Relaxed structures from a DFT study of Cl substituting for Ni at the Σ7 (321)[-111] symmetric tilt grain boundary in CsCl-type NiAl

They can include metastable forms and reference structures, such as a clean host or a free molecule. Learned potentials proposed many of the starting structures, and made any amorphous part.

A periodic cell (Al102ClNi101), relaxed in r2SCAN with the first 30 atoms held:
204
Lattice="8.267 -6.1864 0 6.6136 6.1864 0 0 0 26.4882" pbc="T T T"
Ni 4.889 -1.065 0.619
Ni 9.85 -1.065 0.619
Al 2.415 -1.02 0.623
Al 7.375 -1.02 0.623
Al 12.336 -1.02 0.623
Ni 6.543 5.121 0.619
Al 7.396 -4.945 1.087
Al 4.09 1.241 1.087
Al 9.05 1.241 1.087
Ni 1.607 1.285 1.193
Ni 6.567 1.285 1.193
Ni 11.527 1.285 1.193
Al 2.444 1.019 24.663
Al 7.404 1.019 24.663
Al 12.364 1.019 24.663
Ni 3.351 -1.249 24.97
Al 5.839 -1.201 24.968
Ni 8.311 -1.249 24.97
Al 10.8 -1.201 24.968
Ni 13.272 -1.249 24.97
Al 7.493 4.985 24.968
Ni 8.145 -5.233 25.117
Ni 4.839 0.953 25.117
Ni 9.799 0.953 25.117
Ni 6.596 -3.211 26.038
Al 9.125 -3.242 26.006
Al 5.818 2.944 26.006
Al 10.779 2.944 26.006
Ni 3.29 2.975 26.038
Ni 8.25 2.975 26.038
Ni 6.425 -2.785 2.048
Ni 11.394 -2.784 2.064
Al 3.993 -2.749 2.123
Al 8.959 -2.75 2.118
Al 5.655 3.434 2.133
Ni 8.09 3.4 2.063
Al 0.775 -0.516 2.792
Ni 3.268 -0.484 2.774
Al 5.734 -0.505 2.785
Ni 8.231 -0.47 2.759
Al 10.695 -0.508 2.782
Ni 13.19 -0.48 2.767
Ni 8.15 -4.526 3.498
Al 2.381 1.657 3.537
Ni 4.847 1.66 3.524
Al 7.341 1.665 3.55
Ni 9.811 1.666 3.51
Al 12.299 1.663 3.528
Ni 4.894 -2.311 4.326
Al 7.35 -2.299 4.273
Ni 9.846 -2.304 4.322
Al 12.318 -2.303 4.304
Al 9.01 3.88 4.314
Ni 6.548 3.875 4.355
Ni 11.513 -0.087 5.04
Ni 1.599 -0.111 5.064
Al 4.072 -0.106 5.081
Ni 6.554 -0.103 5.052
Al 9.026 -0.085 5.054
Al 13.989 -0.102 5.064
Ni 6.545 -4.075 5.804
Al 9.021 -4.096 5.793
Ni 3.241 2.091 5.826
Al 5.714 2.09 5.841
Al 10.676 2.111 5.829
Ni 8.194 2.114 5.865
Ni 8.217 -1.888 6.526
Ni 3.262 -1.885 6.612
Al 5.733 -1.869 6.593
Al 10.699 -1.87 6.569
Ni 4.909 4.311 6.591
Al 7.397 4.317 6.635
Ni 8.177 -5.835 7.333
Al 2.404 0.311 7.345
Al 7.363 0.323 7.329
Ni 9.836 0.346 7.321
Al 12.32 0.343 7.313
Ni 4.87 0.306 7.39
Ni 9.865 -3.655 8.064
Al 7.391 -3.625 8.082
Al 4.091 2.516 8.105
Al 9.043 2.539 8.144
Ni 4.91 -3.586 8.151
Ni 6.572 2.53 8.156
Al 9.046 -1.454 8.794
Ni 11.55 -1.48 8.839
Ni 6.606 -1.459 8.86
Al 5.792 4.773 8.878
Al 4.112 -1.423 8.969
Ni 8.286 4.736 8.98
Al 10.66 0.765 9.547
Ni 13.115 0.845 9.538
Al 8.998 -5.437 9.572
Ni 3.176 0.74 9.619
Al 5.692 0.694 9.64
Ni 8.135 0.679 9.614
Al 10.729 -3.212 10.338
Ni 5.033 3.009 10.342
Ni 8.257 -3.155 10.39
Al 7.479 2.977 10.425
Ni 9.924 3.011 10.44
Al 5.769 -3.09 10.472
Ni 9.842 -1.044 10.974
Al 12.412 -0.956 11.026
Ni 6.682 5.13 11.276
Al 2.528 -1.031 11.447
Al 7.413 -1.032 11.366
Al 7.388 -5.041 11.741
Ni 1.575 1.209 11.729
Ni 11.529 1.208 11.709
Ni 5.041 -0.951 11.83
Al 9.097 1.109 11.77
Ni 6.568 1.221 11.762
Al 4.076 1.279 11.768
Al 9.046 -2.881 12.693
Al 5.895 3.277 12.732
Al 4.138 -2.963 12.766
Ni 6.648 -2.951 12.797
Ni 8.332 3.197 12.777
Cl 11.849 -1.995 13.064
Ni 8.343 -5.033 13.885
Al 7.521 1.043 13.904
Al 2.559 1.051 13.879
Ni 5.044 1.059 13.89
Al 12.463 1.113 13.91
Ni 10 1.123 13.951
Al 5.822 -1.228 14.333
Al 7.482 4.996 14.289
Ni 3.336 -1.281 14.41
Ni 8.301 -1.283 14.458
Ni 13.342 -1.195 14.632
Al 10.653 -1.086 14.726
Ni 8.424 2.832 15.332
Al 9.224 -3.386 15.394
Ni 6.774 -3.345 15.369
Al 5.885 2.756 15.401
Al 10.871 2.81 15.421
Ni 3.421 2.719 15.518
Ni 1.707 0.518 16.037
Ni 6.655 0.485 16.043
Al 7.519 -5.609 16.084
Al 4.2 0.506 16.058
Al 9.121 0.574 16.121
Ni 11.643 0.581 16.112
Al 2.578 -1.634 16.812
Ni 5.078 -1.635 16.815
Ni 6.734 4.552 16.773
Ni 10.023 -1.683 16.935
Al 7.544 -1.636 16.851
Al 12.501 -1.64 16.882
Al 5.88 -3.841 17.622
Ni 8.344 -3.842 17.648
Al 7.518 2.327 17.585
Ni 9.995 2.338 17.642
Al 2.555 2.288 17.665
Ni 5.038 2.312 17.674
Ni 3.394 0.093 18.336
Al 0.908 0.107 18.357
Al 5.871 0.109 18.368
Ni 8.339 0.109 18.358
Al 10.828 0.12 18.394
Ni 13.316 0.135 18.354
Al 4.221 -2.087 19.138
Al 5.881 4.107 19.123
Ni 8.359 4.088 19.117
Ni 6.695 -2.094 19.156
Al 9.169 -2.09 19.187
Ni 11.658 -2.104 19.16
Al 7.503 -4.307 19.921
Ni 9.963 -4.31 19.913
Al 4.193 1.863 19.921
Ni 6.663 1.896 19.876
Al 9.154 1.877 19.907
Ni 11.628 1.901 19.9
Al 2.588 -0.339 20.611
Al 7.548 -0.326 20.625
Al 12.511 -0.327 20.619
Ni 5.082 -0.329 20.668
Ni 10.047 -0.315 20.683
Ni 6.736 5.868 20.659
Al 5.866 -2.54 21.427
Al 10.824 -2.544 21.428
Ni 5.037 3.611 21.442
Al 7.519 3.647 21.403
Ni 8.345 -2.581 21.482
Ni 10.002 3.607 21.46
Al 9.124 -4.785 22.247
Ni 6.606 -4.745 22.186
Ni 3.297 1.435 22.183
Al 5.82 1.411 22.23
Ni 8.257 1.449 22.168
Al 10.78 1.411 22.24
Ni 1.835 -0.775 22.854
Ni 6.796 -0.762 22.862
Ni 11.758 -0.764 22.86
Al 4.258 -0.712 22.892
Al 9.217 -0.703 22.898
Al 5.911 5.468 22.887
Al 7.474 -3.122 23.748
Ni 4.989 -3.025 23.673
Ni 9.95 -3.025 23.675
Al 4.171 3.067 23.737
Al 9.128 3.064 23.741
Ni 6.646 3.166 23.662

A periodic cell (Al102ClNi101), relaxed in r2SCAN with the first 30 atoms held:
204
Lattice="8.267 -6.1864 0 6.6136 6.1864 0 0 0 26.4882" pbc="T T T"
Ni 4.889 -1.065 0.619
Ni 9.85 -1.065 0.619
Al 2.415 -1.02 0.623
Al 7.375 -1.02 0.623
Al 12.336 -1.02 0.623
Ni 6.543 5.121 0.619
Al 7.396 -4.945 1.087
Al 4.09 1.241 1.087
Al 9.05 1.241 1.087
Ni 1.607 1.285 1.193
Ni 6.567 1.285 1.193
Ni 11.527 1.285 1.193
Al 2.444 1.019 24.663
Al 7.404 1.019 24.663
Al 12.364 1.019 24.663
Ni 3.351 -1.249 24.97
Al 5.839 -1.201 24.968
Ni 8.311 -1.249 24.97
Al 10.8 -1.201 24.968
Ni 13.272 -1.249 24.97
Al 7.493 4.985 24.968
Ni 8.145 -5.233 25.117
Ni 4.839 0.953 25.117
Ni 9.799 0.953 25.117
Ni 6.596 -3.211 26.038
Al 9.125 -3.242 26.006
Al 5.818 2.944 26.006
Al 10.779 2.944 26.006
Ni 3.29 2.975 26.038
Ni 8.25 2.975 26.038
Al 3.991 -2.757 2.126
Ni 6.423 -2.793 2.056
Al 8.953 -2.758 2.122
Ni 11.389 -2.793 2.06
Al 5.648 3.427 2.128
Ni 8.082 3.39 2.057
Al 0.768 -0.526 2.787
Ni 3.262 -0.49 2.769
Al 5.729 -0.521 2.789
Ni 8.227 -0.488 2.764
Al 10.692 -0.523 2.785
Ni 13.186 -0.492 2.767
Ni 8.142 -4.54 3.501
Al 2.373 1.643 3.533
Ni 4.843 1.648 3.52
Al 7.334 1.646 3.545
Ni 9.803 1.646 3.507
Al 12.293 1.646 3.535
Ni 4.876 -2.332 4.341
Al 7.343 -2.321 4.288
Ni 9.848 -2.331 4.326
Al 12.31 -2.323 4.302
Ni 6.537 3.853 4.343
Al 8.998 3.857 4.301
Ni 11.508 -0.121 5.046
Ni 1.585 -0.135 5.051
Al 4.06 -0.127 5.067
Ni 6.545 -0.125 5.062
Al 9.018 -0.122 5.06
Al 13.98 -0.126 5.07
Ni 6.536 -4.11 5.822
Al 9.002 -4.128 5.797
Ni 3.224 2.069 5.821
Al 5.707 2.073 5.841
Ni 8.189 2.074 5.846
Al 10.664 2.065 5.822
Ni 3.257 -1.933 6.584
Al 5.729 -1.903 6.606
Ni 8.202 -1.922 6.552
Al 10.683 -1.903 6.589
Ni 4.89 4.28 6.592
Al 7.375 4.276 6.605
Al 2.396 0.278 7.322
Ni 4.858 0.289 7.347
Al 7.346 0.293 7.337
Ni 9.81 0.303 7.337
Al 12.309 0.3 7.321
Ni 8.18 -5.898 7.362
Al 7.362 -3.69 8.1
Ni 9.823 -3.71 8.057
Al 4.064 2.486 8.098
Al 9.021 2.489 8.143
Ni 11.502 2.524 8.125
Ni 6.551 2.539 8.174
Al 9.037 -1.499 8.828
Al 4.104 -1.485 8.913
Ni 6.578 -1.504 8.914
Ni 11.559 -1.488 8.866
Al 5.751 4.723 8.917
Ni 8.26 4.683 8.857
Al 0.712 0.645 9.631
Ni 3.168 0.639 9.597
Ni 8.135 0.648 9.605
Al 5.689 0.696 9.573
Al 10.652 0.718 9.57
Ni 13.081 0.733 9.581
Al 10.69 -3.295 10.262
Al 5.747 -3.246 10.434
Ni 8.214 -3.247 10.369
Ni 4.932 2.94 10.381
Ni 9.909 2.995 10.433
Al 7.402 3.051 10.477
Ni 9.953 -1.129 11.046
Al 12.447 -1.079 11.223
Al 2.448 -1.062 11.333
Ni 5.019 -1.059 11.284
Al 7.448 -1.093 11.344
Al 4.106 1.113 11.749
Ni 6.574 1.135 11.71
Al 9.038 1.144 11.723
Al 7.364 -5.065 11.777
Ni 11.447 1.099 11.824
Ni 1.59 1.191 11.75
Ni 6.722 5.171 11.933
Ni 11.445 -3.013 12.438
Al 8.985 -2.944 12.701
Al 4.155 -2.812 12.729
Al 5.758 3.167 12.745
Ni 6.598 -2.968 12.759
Ni 8.348 3.204 12.782
Al 10.25 -0.696 13.328
Ni 8.379 -5.065 13.925
Ni 5.091 1.022 13.882
Al 2.59 1.084 13.892
Al 7.536 1.052 13.893
Ni 9.951 1.455 13.941
Al 12.46 1.142 13.96
Al 5.856 -1.213 14.329
Al 7.609 4.976 14.311
Cl 11.623 -2.11 14.438
Ni 3.423 -1.171 14.549
Ni 13.56 -1.085 14.494
Ni 8.253 -1.314 14.554
Al 9.174 -3.365 15.448
Ni 6.76 -3.329 15.387
Al 5.948 2.777 15.386
Ni 8.461 2.862 15.377
Al 10.914 2.912 15.465
Al 9.197 0.528 16.047
Ni 1.725 0.572 16.047
Al 7.519 -5.578 16.125
Ni 6.685 0.521 16.058
Al 4.213 0.654 16.064
Ni 11.652 0.689 16.171
Al 2.589 -1.581 16.85
Ni 5.081 -1.538 16.837
Ni 6.743 4.575 16.761
Al 7.536 -1.6 16.888
Al 12.527 -1.565 16.885
Ni 9.98 -1.604 16.979
Al 5.893 -3.781 17.648
Al 2.6 2.374 17.571
Ni 5.07 2.395 17.65
Al 7.544 2.354 17.586
Ni 8.368 -3.808 17.68
Ni 9.999 2.375 17.656
Ni 3.399 0.181 18.323
Al 0.92 0.14 18.36
Al 5.88 0.169 18.379
Ni 8.357 0.161 18.356
Al 10.837 0.166 18.394
Ni 13.329 0.193 18.392
Ni 11.655 -2.07 19.131
Al 4.222 -2.032 19.142
Ni 8.363 4.115 19.121
Al 5.892 4.15 19.134
Ni 6.693 -2.047 19.171
Al 9.172 -2.047 19.196
Al 7.515 -4.264 19.938
Ni 9.987 -4.27 19.878
Al 4.21 1.912 19.906
Ni 6.684 1.93 19.873
Al 9.164 1.915 19.918
Ni 11.63 1.942 19.905
Al 2.593 -0.302 20.604
Al 7.553 -0.291 20.63
Al 12.512 -0.303 20.624
Ni 5.084 -0.288 20.675
Ni 10.051 -0.286 20.682
Ni 6.739 5.903 20.665
Al 5.87 -2.505 21.436
Al 10.832 -2.515 21.42
Al 7.524 3.679 21.411
Ni 8.353 -2.546 21.49
Ni 5.041 3.639 21.453
Ni 10.01 3.64 21.465
Al 9.136 -4.757 22.233
Ni 6.607 -4.721 22.188
Al 5.827 1.438 22.224
Al 10.783 1.434 22.239
Ni 3.306 1.464 22.166
Ni 8.26 1.476 22.168
Ni 1.843 -0.745 22.855
Al 4.263 -0.682 22.899
Ni 6.801 -0.733 22.871
Al 9.222 -0.677 22.904
Ni 11.761 -0.742 22.865
Al 5.917 5.495 22.894
Al 7.478 -3.114 23.749
Ni 4.993 -3.016 23.676
Ni 9.955 -3.013 23.669
Al 4.172 3.075 23.738
Al 9.128 3.075 23.74
Ni 6.647 3.175 23.668

A periodic cell (Al102ClNi101), relaxed in r2SCAN with the first 30 atoms held:
204
Lattice="8.267 -6.1864 0 6.6136 6.1864 0 0 0 26.4882" pbc="T T T"
Ni 4.889 -1.065 0.619
Ni 9.85 -1.065 0.619
Al 2.415 -1.02 0.623
Al 7.375 -1.02 0.623
Al 12.336 -1.02 0.623
Ni 6.543 5.121 0.619
Al 7.396 -4.945 1.087
Al 4.09 1.241 1.087
Al 9.05 1.241 1.087
Ni 1.607 1.285 1.193
Ni 6.567 1.285 1.193
Ni 11.527 1.285 1.193
Al 2.444 1.019 24.663
Al 7.404 1.019 24.663
Al 12.364 1.019 24.663
Ni 3.351 -1.249 24.97
Al 5.839 -1.201 24.968
Ni 8.311 -1.249 24.97
Al 10.8 -1.201 24.968
Ni 13.272 -1.249 24.97
Al 7.493 4.985 24.968
Ni 8.145 -5.233 25.117
Ni 4.839 0.953 25.117
Ni 9.799 0.953 25.117
Ni 6.596 -3.211 26.038
Al 9.125 -3.242 26.006
Al 5.818 2.944 26.006
Al 10.779 2.944 26.006
Ni 3.29 2.975 26.038
Ni 8.25 2.975 26.038
Ni 6.435 -2.778 2.071
Ni 11.393 -2.776 2.056
Al 4.001 -2.74 2.132
Al 8.957 -2.739 2.13
Al 5.65 3.447 2.122
Ni 8.085 3.409 2.058
Al 0.772 -0.492 2.784
Ni 3.267 -0.458 2.76
Al 5.733 -0.499 2.789
Ni 8.228 -0.467 2.774
Al 10.693 -0.494 2.789
Ni 13.19 -0.461 2.766
Ni 8.153 -4.502 3.518
Al 2.376 1.686 3.538
Ni 4.844 1.683 3.507
Al 7.337 1.68 3.541
Ni 9.802 1.679 3.517
Al 12.297 1.679 3.552
Al 7.354 -2.277 4.315
Ni 9.853 -2.283 4.343
Al 12.311 -2.273 4.295
Ni 6.534 3.909 4.327
Al 9.002 3.911 4.292
Ni 4.886 -2.288 4.356
Ni 1.582 -0.056 5.043
Al 4.058 -0.068 5.054
Ni 6.544 -0.069 5.057
Al 9.021 -0.072 5.081
Ni 11.5 -0.077 5.065
Al 13.98 -0.062 5.073
Al 9.019 -4.044 5.847
Ni 3.236 2.15 5.825
Al 5.713 2.139 5.82
Ni 8.194 2.14 5.833
Al 10.67 2.121 5.836
Ni 6.546 -4.044 5.854
Ni 3.26 -1.851 6.562
Al 5.74 -1.831 6.625
Ni 8.212 -1.841 6.61
Al 10.687 -1.836 6.623
Ni 4.907 4.333 6.577
Al 7.379 4.363 6.568
Al 2.392 0.39 7.308
Ni 4.852 0.392 7.312
Al 7.346 0.37 7.324
Al 12.312 0.367 7.327
Ni 8.168 -5.803 7.367
Ni 9.813 0.36 7.386
Ni 4.901 -3.601 8.145
Al 7.384 -3.594 8.14
Al 4.07 2.59 8.125
Ni 6.563 2.642 8.133
Al 9.047 2.585 8.113
Ni 9.872 -3.563 8.188
Al 4.103 -1.389 8.842
Ni 8.262 4.78 8.783
Ni 11.601 -1.403 8.89
Al 5.769 4.834 8.906
Ni 6.622 -1.395 8.959
Al 9.063 -1.367 8.967
Al 5.692 0.823 9.518
Ni 8.143 0.835 9.541
Al 8.997 -5.428 9.608
Al 10.652 0.749 9.621
Ni 3.162 0.768 9.573
Ni 13.076 0.799 9.579
Al 5.796 -3.117 10.446
Ni 8.264 -3.146 10.418
Ni 4.984 3.127 10.39
Ni 9.942 3.081 10.414
Al 7.436 3.179 10.425
Al 10.716 -2.994 10.476
Ni 4.963 -0.913 11.047
Al 2.394 -0.988 11.169
Al 12.456 -0.986 11.411
Al 7.472 -1.001 11.465
Ni 6.616 1.314 11.612
Al 4.105 1.363 11.645
Al 7.424 -4.974 11.722
Al 9.057 1.226 11.702
Ni 1.664 1.27 11.726
Ni 11.56 1.254 11.727
Ni 10.061 -0.916 11.949
Ni 6.746 5.256 11.984
Al 4.122 -2.977 12.758
Al 9.064 -2.935 12.752
Ni 11.593 -2.924 12.792
Al 5.789 3.235 12.751
Ni 8.334 3.262 12.764
Ni 6.622 -3.009 12.855
Cl 4.516 -0.312 13.229
Al 7.474 1.03 13.83
Ni 8.342 -5.141 13.884
Al 12.473 0.945 13.862
Ni 9.983 1.025 13.862
Al 2.494 1.154 13.896
Ni 8.296 -1.249 14.33
Al 10.779 -1.272 14.384
Al 7.471 4.917 14.375
Ni 13.263 -1.383 14.456
Al 5.975 -1.428 14.649
Ni 3.271 -1.434 14.674
Ni 8.402 2.729 15.345
Ni 6.8 -3.547 15.391
Al 9.194 -3.429 15.414
Al 5.876 2.672 15.392
Al 10.873 2.673 15.417
Ni 3.443 2.756 15.394
Ni 11.641 0.444 16.035
Ni 1.751 0.457 16.021
Al 9.168 0.468 16.047
Al 14.142 0.429 16.064
Al 4.22 0.504 16.122
Ni 6.714 0.467 16.064
Ni 5.049 -1.697 16.839
Al 7.566 -1.714 16.847
Ni 10.058 -1.69 16.817
Al 12.515 -1.696 16.836
Ni 6.724 4.46 16.8
Al 2.559 -1.719 16.905
Al 5.877 -3.932 17.611
Ni 8.348 -3.936 17.634
Al 2.564 2.268 17.613
Ni 5.035 2.28 17.641
Al 7.533 2.261 17.606
Ni 9.998 2.255 17.657
Ni 8.367 0.053 18.324
Ni 13.316 0.057 18.345
Al 0.914 0.05 18.354
Ni 3.385 0.066 18.38
Al 5.878 0.061 18.37
Al 10.842 0.056 18.36
Ni 6.687 -2.147 19.128
Al 9.182 -2.141 19.131
Ni 11.667 -2.145 19.138
Al 5.877 4.052 19.135
Al 4.219 -2.138 19.151
Ni 8.345 4.03 19.162
Al 7.505 -4.357 19.905
Ni 9.974 -4.347 19.884
Al 4.199 1.833 19.912
Al 9.154 1.822 19.915
Ni 11.626 1.841 19.893
Ni 6.664 1.852 19.886
Al 2.59 -0.373 20.625
Al 7.553 -0.373 20.605
Al 12.513 -0.37 20.613
Ni 5.092 -0.354 20.673
Ni 10.044 -0.363 20.653
Ni 6.74 5.824 20.663
Al 5.868 -2.577 21.411
Ni 8.347 -2.617 21.449
Al 10.824 -2.579 21.41
Al 7.516 3.606 21.423
Ni 5.035 3.576 21.455
Ni 10 3.566 21.459
Ni 6.609 -4.774 22.179
Al 9.129 -4.806 22.236
Ni 3.303 1.412 22.18
Al 5.823 1.382 22.239
Ni 8.262 1.407 22.187
Al 10.781 1.375 22.241
Ni 6.798 -0.794 22.849
Ni 1.837 -0.794 22.856
Ni 11.758 -0.797 22.852
Al 4.258 -0.741 22.887
Al 9.217 -0.749 22.88
Al 5.911 5.446 22.885
Al 7.479 -3.131 23.737
Ni 4.991 -3.035 23.667
Ni 9.954 -3.037 23.67
Al 4.17 3.053 23.74
Al 9.131 3.053 23.741
Ni 6.644 3.15 23.673

A periodic cell (Al102ClNi101), relaxed in r2SCAN with the first 30 atoms held:
204
Lattice="8.267 -6.1864 0 6.6136 6.1864 0 0 0 26.4882" pbc="T T T"
Ni 4.889 -1.065 0.619
Ni 9.85 -1.065 0.619
Al 2.415 -1.02 0.623
Al 7.375 -1.02 0.623
Al 12.336 -1.02 0.623
Ni 6.543 5.121 0.619
Al 7.396 -4.945 1.087
Al 4.09 1.241 1.087
Al 9.05 1.241 1.087
Ni 1.607 1.285 1.193
Ni 6.567 1.285 1.193
Ni 11.527 1.285 1.193
Al 2.444 1.019 24.663
Al 7.404 1.019 24.663
Al 12.364 1.019 24.663
Ni 3.351 -1.249 24.97
Al 5.839 -1.201 24.968
Ni 8.311 -1.249 24.97
Al 10.8 -1.201 24.968
Ni 13.272 -1.249 24.97
Al 7.493 4.985 24.968
Ni 8.145 -5.233 25.117
Ni 4.839 0.953 25.117
Ni 9.799 0.953 25.117
Ni 6.596 -3.211 26.038
Al 9.125 -3.242 26.006
Al 5.818 2.944 26.006
Al 10.779 2.944 26.006
Ni 3.29 2.975 26.038
Ni 8.25 2.975 26.038
Al 3.996 -2.756 2.127
Ni 6.43 -2.792 2.057
Al 8.952 -2.756 2.121
Ni 11.384 -2.791 2.052
Al 5.648 3.43 2.12
Ni 8.083 3.396 2.059
Al 0.772 -0.519 2.784
Ni 3.266 -0.488 2.765
Al 5.731 -0.522 2.787
Ni 8.223 -0.489 2.766
Al 10.691 -0.518 2.783
Ni 13.188 -0.486 2.764
Ni 8.15 -4.534 3.505
Al 2.375 1.649 3.531
Ni 4.838 1.65 3.5
Al 7.334 1.647 3.531
Ni 9.803 1.65 3.509
Al 12.296 1.651 3.54
Ni 4.89 -2.325 4.341
Al 7.35 -2.322 4.298
Ni 9.85 -2.329 4.324
Al 12.309 -2.318 4.284
Ni 6.543 3.861 4.323
Al 9.006 3.869 4.3
Ni 1.589 -0.114 5.045
Ni 11.507 -0.122 5.049
Al 4.062 -0.122 5.063
Ni 6.553 -0.128 5.055
Al 9.022 -0.123 5.057
Al 13.981 -0.115 5.058
Ni 6.542 -4.099 5.838
Al 9.015 -4.109 5.816
Ni 3.235 2.081 5.818
Al 5.705 2.07 5.802
Ni 8.186 2.074 5.814
Al 10.667 2.078 5.819
Ni 4.896 4.271 6.549
Ni 3.247 -1.903 6.592
Al 5.731 -1.894 6.614
Ni 8.218 -1.914 6.576
Al 10.689 -1.897 6.592
Al 7.377 4.291 6.581
Ni 8.165 -5.866 7.332
Al 2.393 0.307 7.32
Ni 4.871 0.31 7.335
Al 7.356 0.288 7.333
Ni 9.822 0.295 7.325
Al 12.313 0.296 7.319
Al 7.371 -3.67 8.13
Ni 9.85 -3.646 8.115
Al 4.063 2.51 8.1
Ni 6.534 2.502 8.085
Al 9.02 2.491 8.088
Ni 11.504 2.525 8.119
Al 5.73 4.704 8.826
Al 4.1 -1.455 8.9
Ni 6.572 -1.467 8.931
Al 9.05 -1.469 8.89
Ni 11.538 -1.502 8.891
Ni 8.234 4.694 8.854
Al 9.005 -5.456 9.566
Ni 3.173 0.741 9.578
Al 5.677 0.711 9.59
Ni 8.14 0.675 9.611
Al 10.653 0.7 9.55
Ni 13.093 0.673 9.583
Al 7.42 2.918 10.343
Ni 9.91 2.925 10.341
Al 5.777 -3.223 10.401
Ni 8.276 -3.18 10.422
Al 10.723 -3.245 10.435
Ni 4.931 2.974 10.394
Al 2.461 -1.093 11.143
Ni 6.626 5.074 11.054
Ni 9.964 -1.051 11.187
Ni 5.028 -1.073 11.303
Al 12.404 -1.051 11.292
Al 7.435 -1.041 11.344
Al 7.366 -5.024 11.714
Ni 11.492 1.149 11.716
Ni 6.523 1.195 11.749
Ni 1.519 1.077 11.831
Al 4.06 1.148 11.782
Al 9.054 1.127 11.765
Ni 8.257 3.239 12.619
Al 4.144 -2.956 12.672
Ni 6.65 -2.906 12.748
Al 9.125 -2.759 12.708
Al 5.762 3.302 12.715
Ni 11.624 -2.823 12.751
Ni 3.54 -0.683 13.254
Al 6.967 5.537 13.353
Ni 8.215 -4.633 13.887
Al 12.442 1.101 13.889
Al 7.486 1.165 13.9
Ni 9.973 1.226 13.926
Ni 5 1.279 13.954
Al 2.459 1.407 13.954
Al 5.763 -1.105 14.283
Al 10.755 -1.125 14.325
Ni 8.263 -1.166 14.468
Ni 13.209 -1.237 14.565
Cl 2.079 -1.16 14.821
Ni 6.735 -3.243 15.347
Al 10.914 2.825 15.424
Ni 3.479 2.91 15.396
Al 5.968 2.906 15.421
Al 9.218 -3.285 15.475
Ni 8.457 2.739 15.479
Al 7.573 -5.608 16.025
Al 9.169 0.54 16.078
Ni 11.636 0.529 16.059
Al 4.244 0.639 16.117
Ni 6.667 0.57 16.052
Ni 5.09 -1.586 16.84
Al 7.547 -1.572 16.85
Ni 10.062 -1.607 16.858
Al 12.514 -1.582 16.897
Ni 6.669 4.539 17.025
Al 2.613 -1.651 17.052
Al 5.896 -3.838 17.593
Al 2.578 2.336 17.6
Ni 10.032 2.332 17.649
Ni 8.337 -3.79 17.667
Al 7.54 2.332 17.653
Ni 5.055 2.386 17.674
Al 0.964 0.172 18.329
Ni 13.378 0.168 18.343
Ni 8.396 0.136 18.362
Al 10.87 0.136 18.381
Ni 3.472 0.151 18.355
Al 5.921 0.152 18.381
Ni 6.72 -2.079 19.127
Al 4.251 -2.076 19.178
Al 9.198 -2.055 19.158
Ni 11.662 -2.084 19.172
Al 5.861 4.128 19.219
Ni 8.325 4.111 19.215
Al 7.521 -4.281 19.922
Ni 9.993 -4.273 19.881
Al 4.211 1.903 19.934
Ni 6.681 1.917 19.922
Al 9.175 1.895 19.923
Ni 11.649 1.906 19.879
Al 2.608 -0.302 20.624
Al 7.566 -0.313 20.623
Al 12.527 -0.304 20.621
Ni 5.096 -0.292 20.65
Ni 10.063 -0.301 20.678
Ni 6.762 5.906 20.671
Al 5.872 -2.521 21.419
Al 10.827 -2.526 21.434
Ni 8.353 -2.557 21.468
Ni 5.036 3.625 21.497
Ni 9.993 3.625 21.469
Al 7.518 3.667 21.457
Al 9.138 -4.755 22.235
Ni 6.616 -4.726 22.172
Al 5.825 1.417 22.248
Al 10.791 1.427 22.234
Ni 3.302 1.458 22.19
Ni 8.267 1.454 22.186
Ni 6.801 -0.752 22.859
Ni 1.843 -0.738 22.867
Al 4.265 -0.701 22.89
Al 9.225 -0.694 22.899
Ni 11.764 -0.746 22.862
Al 5.92 5.503 22.9
Al 7.476 -3.115 23.743
Ni 4.995 -3.015 23.669
Ni 9.951 -3.019 23.679
Al 9.132 3.071 23.747
Ni 6.64 3.167 23.681
Al 4.166 3.068 23.753
